Relaxed structures: Im-3m Mo(111) on P63/mmc Zr3Al3C5(0001)

4 cells of Mo(111) on 7 of Zr3Al3C5(0001), with [1-10] along [5-4-10]; the film is strained by −0.7% and −0.7% in the plane and +0.6% along its normal. The learned potential PET-MAD placed the film on the substrate, for up to three pairs of terminations. DFT then relaxed up to 6 Å on each side of the interface, with the rest of the substrate held and the rest of the film rigid, and the same atoms of each slab alone.

The interface (Al21C35Mo52Zr21), relaxed in r2SCAN+rVV10:
129
Lattice="-1.6721 8.6887 0 -6.6886 -5.7924 0 0 0 38.4" pbc="T T F"
Al -5.02 -2.898 6.972
Al -6.692 -0.002 6.972
Al -3.348 -0.002 6.972
Al -0.003 -0.002 6.972
Al -5.02 2.894 6.972
Al -1.675 2.894 6.972
Al -3.348 5.79 6.972
C -6.692 -1.933 7.174
C -3.348 -1.933 7.174
C -5.02 0.963 7.174
C -1.675 0.963 7.174
C -6.692 3.859 7.174
C -3.348 3.859 7.174
C -1.675 6.755 7.174
Al -6.687 -1.93 9.139
Al -3.343 -1.93 9.139
Al -5.015 0.966 9.139
Al -1.671 0.967 9.139
Al -6.687 3.863 9.139
Al -3.343 3.863 9.139
Al -1.671 6.759 9.139
C -6.687 -5.791 10.02
C -5.015 -2.895 10.02
C -6.687 0.001 10.02
C -3.343 0.001 10.02
C -5.015 2.897 10.02
C -1.671 2.897 10.02
C -3.343 5.794 10.02
Zr -6.688 -3.862 11.444
Zr -5.016 -0.965 11.444
Zr -1.672 -0.965 11.444
Zr -6.689 1.931 11.444
Zr -3.344 1.931 11.444
Zr -5.016 4.827 11.444
Zr -1.672 4.827 11.444
C -6.689 -1.931 12.698
C -3.344 -1.931 12.698
C -5.016 0.965 12.698
C -1.672 0.965 12.698
C -6.689 3.862 12.698
C -3.344 3.862 12.698
C -1.672 6.758 12.698
Zr -6.685 -5.788 14.074
Zr -5.013 -2.892 14.082
Zr -6.683 0.004 14.073
Zr -3.342 0.01 14.102
Zr -5.009 2.9 14.102
Zr -1.673 2.893 14.1
Zr -3.343 5.796 14.072
C -6.694 -3.875 15.473
C -5.023 -0.947 15.471
C -1.676 -0.928 15.463
C -6.65 1.923 15.462
C -3.339 1.931 15.537
C -4.993 4.831 15.472
C -1.693 4.806 15.466
Zr -6.675 -1.923 16.717
Zr -3.34 -1.938 16.719
Zr -6.693 3.868 16.721
Zr -1.666 6.757 16.704
Zr -5.046 0.941 16.774
Zr -1.628 0.954 16.775
Zr -3.349 3.908 16.774
C -5.011 -2.887 18.099
C -6.706 0.027 18.117
C -3.307 5.812 18.121
C -1.668 8.665 18.119
C -3.436 -0.078 18.63
C -1.543 2.855 18.617
C -5.032 3.04 18.623
Al -6.37 -4.046 19.052
Al -5.351 -1.139 19.063
Al -1.574 -1.039 19.101
Al -6.792 1.902 19.103
Al -1.637 4.939 19.103
Al -5.002 5.209 19.052
Al -3.34 1.94 19.176
Mo -3.714 -0.392 20.798
Mo -1.152 2.742 20.811
Mo -5.139 3.437 20.808
Mo -1.661 6.763 21.172
Mo -6.617 -0.952 21.648
Mo -7.558 3.422 21.643
Mo -4.203 6.176 21.636
Mo -3.357 1.913 21.866
Mo -5.016 -2.9 22.542
Mo -1.629 0.041 22.66
Mo -5.825 1.389 22.677
Mo -2.578 4.342 22.667
Mo -4.15 -0.538 23.541
Mo -0.827 2.425 23.539
Mo -5.057 3.823 23.55
Mo -1.683 6.733 23.585
Mo -6.683 -1.006 24.424
Mo -7.517 3.364 24.422
Mo -4.198 6.244 24.418
Mo -3.347 1.896 24.517
Mo -5.02 -2.919 25.331
Mo -1.663 -0.023 25.36
Mo -5.864 1.408 25.36
Mo -2.515 4.322 25.357
Mo -4.189 -0.527 26.251
Mo -0.845 2.369 26.251
Mo -5.025 3.817 26.251
Mo -1.681 6.714 26.251
Mo -6.696 -1.011 27.207
Mo -3.352 1.885 27.207
Mo -7.532 3.333 27.207
Mo -4.188 6.23 27.207
Mo -5.024 -2.942 28.102
Mo -1.679 -0.045 28.102
Mo -5.86 1.403 28.102
Mo -2.515 4.299 28.102
Mo -4.187 -0.53 29.006
Mo -0.843 2.367 29.006
Mo -5.023 3.815 29.006
Mo -1.679 6.711 29.006
Mo -6.695 -1.012 30.001
Mo -3.351 1.884 30.001
Mo -7.531 3.332 30.001
Mo -4.187 6.229 30.001
Mo -5.022 -2.945 30.742
Mo -1.678 -0.048 30.742
Mo -5.858 1.4 30.742
Mo -2.514 4.296 30.742
Mo -4.183 -0.532 31.462
Mo -0.838 2.364 31.462
Mo -5.019 3.812 31.462
Mo -1.675 6.708 31.462

The strained slab of Im-3m Mo(111) alone (Mo52), relaxed in r2SCAN+rVV10:
52
Lattice="-1.6721 8.6887 0 -6.6886 -5.7924 0 0 0 24" pbc="T T F"
Mo -4.165 -0.451 6.782
Mo -0.82 2.445 6.782
Mo -5.001 3.893 6.782
Mo -1.657 6.79 6.782
Mo -6.679 -0.952 7.515
Mo -3.335 1.945 7.515
Mo -7.515 3.393 7.515
Mo -4.171 6.289 7.515
Mo -5 -2.864 8.25
Mo -1.656 0.033 8.25
Mo -5.837 1.481 8.25
Mo -2.492 4.377 8.25
Mo -4.171 -0.471 9.252
Mo -0.827 2.425 9.252
Mo -5.008 3.873 9.252
Mo -1.663 6.77 9.252
Mo -6.682 -0.959 10.141
Mo -3.338 1.937 10.141
Mo -7.518 3.385 10.141
Mo -4.174 6.281 10.141
Mo -5.009 -2.89 11.075
Mo -1.665 0.006 11.075
Mo -5.846 1.454 11.075
Mo -2.501 4.351 11.075
Mo -4.178 -0.487 11.991
Mo -0.833 2.409 11.991
Mo -5.014 3.858 11.991
Mo -1.669 6.754 11.991
Mo -6.685 -0.971 12.947
Mo -3.341 1.925 12.947
Mo -7.521 3.373 12.947
Mo -4.177 6.27 12.947
Mo -5.013 -2.901 13.842
Mo -1.668 -0.005 13.842
Mo -5.849 1.443 13.842
Mo -2.504 4.339 13.842
Mo -4.176 -0.489 14.746
Mo -0.831 2.407 14.746
Mo -5.012 3.855 14.746
Mo -1.667 6.751 14.746
Mo -6.684 -0.972 15.741
Mo -3.34 1.924 15.741
Mo -7.52 3.372 15.741
Mo -4.176 6.269 15.741
Mo -5.011 -2.904 16.482
Mo -1.666 -0.008 16.482
Mo -5.847 1.44 16.482
Mo -2.502 4.336 16.482
Mo -4.171 -0.492 17.202
Mo -0.827 2.404 17.202
Mo -5.008 3.852 17.202
Mo -1.663 6.749 17.202

The interface (Al21C35Mo52Zr21), relaxed in r2SCAN+rVV10:
129
Lattice="-1.6721 8.6887 0 -6.6886 -5.7924 0 0 0 38.4" pbc="T T F"
Al -6.688 -3.86 7.151
Al -5.016 -0.964 7.151
Al -1.671 -0.964 7.151
Al -6.688 1.932 7.151
Al -3.344 1.932 7.151
Al -5.016 4.828 7.151
Al -1.671 4.829 7.151
C -5.015 -2.897 7.588
C -6.687 0 7.588
C -3.343 -0.001 7.588
C -8.359 2.896 7.588
C -5.015 2.896 7.588
C -1.671 2.896 7.588
C -3.343 5.792 7.588
Zr -6.69 -1.931 9.37
Zr -3.346 -1.931 9.37
Zr -5.018 0.966 9.37
Zr -1.674 0.966 9.37
Zr -6.69 3.862 9.37
Zr -3.346 3.862 9.37
Zr -1.674 6.758 9.37
C -6.69 -3.863 10.579
C -5.018 -0.967 10.579
C -1.673 -0.967 10.579
C -6.69 1.929 10.579
C -3.345 1.929 10.579
C -5.018 4.826 10.579
C -1.673 4.826 10.579
Zr -5.016 -2.896 11.978
Zr -6.689 0 11.978
Zr -3.344 0 11.978
Zr 0 0 11.978
Zr -5.016 2.896 11.978
Zr -1.672 2.896 11.978
Zr -3.344 5.792 11.978
C -6.689 -1.931 13.362
C -3.344 -1.931 13.362
C -5.016 0.965 13.362
C -1.672 0.965 13.362
C -6.689 3.862 13.362
C -3.344 3.862 13.362
C -1.672 6.758 13.362
Zr -6.66 -3.869 14.578
Zr -5.036 -0.987 14.578
Zr -1.658 -0.967 14.606
Zr -6.697 1.916 14.606
Zr -3.344 1.93 14.645
Zr -1.679 4.839 14.607
Zr -5.024 4.853 14.578
C -5.018 -2.893 16.074
C -6.727 -0.028 16.095
C -8.317 2.88 16.095
C -3.351 5.842 16.096
C -3.302 0.039 16.314
C -5.007 2.845 16.315
C -1.726 2.918 16.317
Al -3.36 -1.963 16.875
Al -6.653 -1.923 16.877
Al -5.128 0.823 16.885
Al -1.491 0.945 16.885
Al -6.712 3.891 16.875
Al -3.416 4.033 16.887
Al -1.671 6.759 16.916
Al -3.21 0.122 18.529
Al -4.981 2.72 18.532
Al -1.847 2.956 18.534
C -6.772 -2.083 18.841
C -3.44 -1.779 18.835
C -6.516 3.868 18.834
C -1.671 6.758 18.932
Al -5.017 -2.896 19.027
C -5.013 0.825 19.016
C -1.552 1.04 19.019
C -3.469 3.933 19.024
Al -6.649 -0.236 19.348
Al -8.172 3.047 19.34
Al -3.575 5.885 19.343
Mo -4.184 -0.666 20.734
Mo -0.665 2.503 20.731
Mo -5.193 3.959 20.728
Mo -1.675 6.756 20.874
Mo -1.73 0.077 21.436
Mo -5.772 1.494 21.442
Mo -2.533 4.26 21.423
Mo -5.009 -2.872 21.783
Mo -6.708 -0.9 22.442
Mo -3.343 1.942 22.417
Mo -7.566 3.351 22.435
Mo -4.119 6.267 22.434
Mo -4.16 -0.427 23.363
Mo -0.856 2.445 23.356
Mo -4.986 3.875 23.356
Mo -1.67 6.783 23.43
Mo -5.006 -2.857 24.318
Mo -1.673 0.036 24.265
Mo -5.84 1.497 24.268
Mo -2.489 4.367 24.267
Mo -6.676 -0.925 25.174
Mo -3.337 1.961 25.155
Mo -7.518 3.413 25.174
Mo -4.171 6.307 25.176
Mo -4.167 -0.433 26.073
Mo -0.822 2.463 26.073
Mo -5.003 3.911 26.073
Mo -1.658 6.808 26.073
Mo -5.001 -2.847 27.029
Mo -1.657 0.05 27.029
Mo -5.837 1.498 27.029
Mo -2.493 4.394 27.029
Mo -6.673 -0.915 27.924
Mo -3.329 1.981 27.924
Mo -7.509 3.429 27.924
Mo -4.165 6.325 27.924
Mo -4.163 -0.433 28.828
Mo -0.819 2.464 28.828
Mo -4.999 3.912 28.828
Mo -1.655 6.808 28.828
Mo -5 -2.846 29.823
Mo -1.655 0.05 29.823
Mo -5.836 1.498 29.823
Mo -2.491 4.394 29.823
Mo -6.67 -0.915 30.564
Mo -3.325 1.981 30.564
Mo -7.506 3.429 30.564
Mo -4.161 6.325 30.564
Mo -4.159 -0.43 31.284
Mo -0.815 2.466 31.284
Mo -4.995 3.914 31.284
Mo -1.651 6.81 31.284
